Relaxed surfaces of NaBiS2 (Fdd2)

Miller indices refer to the conventional cell with roughly a = 8.1 Å, b = 11.7 Å, c = 8.1 Å. A slab's termination, or an adsorbate's site, needn't be the most stable one. Unless it was free, the lattice is the bulk crystal's, which may come from another functional.

A (010) slab (6 Bi, 6 Na and 12 S atoms), relaxed in r2SCAN:
24
Lattice="5.7543 0 0 -0.0233 5.7543 0 0 0 29.5521" pbc="T T F"
S 5.732 3.048 7.45
Na 2.858 2.865 7.535
Bi 0.054 5.545 7.603
S 2.736 5.751 7.616
S 5.675 0.029 10.26
Na 5.731 2.892 10.328
Bi 2.886 5.679 10.358
S 2.851 3.023 10.495
S 2.86 0.15 13.242
Bi 2.937 2.82 13.321
Na 5.743 0.024 13.378
S 5.623 2.908 13.377
Na 2.865 0.024 16.174
Bi 0.06 2.82 16.231
S 2.746 2.908 16.175
S 5.737 0.15 16.31
S 5.728 3.023 19.057
Na 2.854 2.892 19.225
Bi 0.009 5.679 19.195
S 2.798 0.029 19.292
Bi 2.931 5.545 21.949
S 5.613 5.751 21.936
Na 5.736 2.865 22.017
S 2.855 3.048 22.102

A (101) slab (8 Bi, 8 Na and 16 S atoms), relaxed in r2SCAN with the first 16 atoms held:
32
Lattice="5.7543 0 0 0 11.6464 0 0 0 23.6992" pbc="T T F"
S 5.708 0.087 10.287
S 2.831 8.648 10.287
Na 2.825 0 10.431
S 2.969 2.999 10.425
S 0.092 5.736 10.425
Na 5.702 8.735 10.431
Bi 5.598 2.912 10.535
Bi 2.72 5.823 10.535
S 5.696 2.825 13.164
S 2.819 5.91 13.164
Na 2.814 2.912 13.308
Na 5.691 5.823 13.308
S 0.08 8.822 13.303
S 2.957 11.559 13.303
Bi 5.586 0 13.412
Bi 2.709 8.735 13.412
Na 2.81 2.923 7.648
Na 5.688 5.812 7.648
S 0.119 8.785 7.56
S 2.996 11.597 7.56
Bi 5.581 0.093 7.701
Bi 2.704 8.642 7.701
S 5.693 2.85 7.837
S 2.816 5.885 7.837
Bi 5.594 2.891 15.852
Bi 2.717 5.844 15.852
S 5.665 0.093 16.026
S 2.788 8.642 16.026
Na 2.788 0.006 16.096
S 2.995 2.982 16.079
S 0.118 5.753 16.079
Na 5.665 8.729 16.096

A (111) slab (12 Bi, 12 Na and 24 S atoms), relaxed in r2SCAN with the first 20 atoms held:
48
Lattice="5.7543 0 0 0.0233 12.9904 0 0 0 30.3868" pbc="T T F"
S 2.843 0.267 12.569
S 5.731 6.762 12.569
Na 5.714 0.126 12.659
Na 2.849 6.621 12.659
Bi 2.732 2.69 14.042
S 0.103 2.816 13.983
Bi 5.621 9.185 14.042
S 2.992 9.311 13.983
S 2.98 5.271 15.195
S 0.115 11.766 15.195
Bi 5.609 5.3 15.332
Bi 2.744 11.795 15.332
S 2.831 1.447 16.361
S 5.72 7.942 16.361
Na 5.702 1.462 16.528
Na 2.837 7.957 16.528
S 5.708 4.213 17.728
S 2.843 10.709 17.728
Na 2.825 4.072 17.818
Na 5.714 10.567 17.818
S 2.795 2.767 7.588
Na 5.673 2.851 7.558
S 3.013 11.887 8.744
S 0.056 5.335 8.847
Bi 2.761 5.131 8.884
Bi 5.576 11.776 8.98
S 0.005 1.223 9.901
Bi 2.812 1.37 9.916
S 3.029 7.849 10.059
Bi 5.592 7.754 10.178
S 2.857 3.997 11.182
S 5.731 10.563 11.196
Na 2.848 10.518 11.326
Na 5.725 4.059 11.424
S 0.07 0.257 19.085
S 2.927 6.782 19.142
Bi 2.69 0.297 19.244
Bi 5.653 6.57 19.264
Bi 2.694 9.494 20.118
S 0.154 9.291 20.359
S 2.78 2.745 20.457
Bi 5.664 2.718 20.741
Na 2.796 5.355 21.525
S 2.809 11.892 21.465
S 5.675 5.384 21.562
Na 5.687 12.011 21.617
Na 2.781 1.343 22.924
S 5.659 1.58 22.961
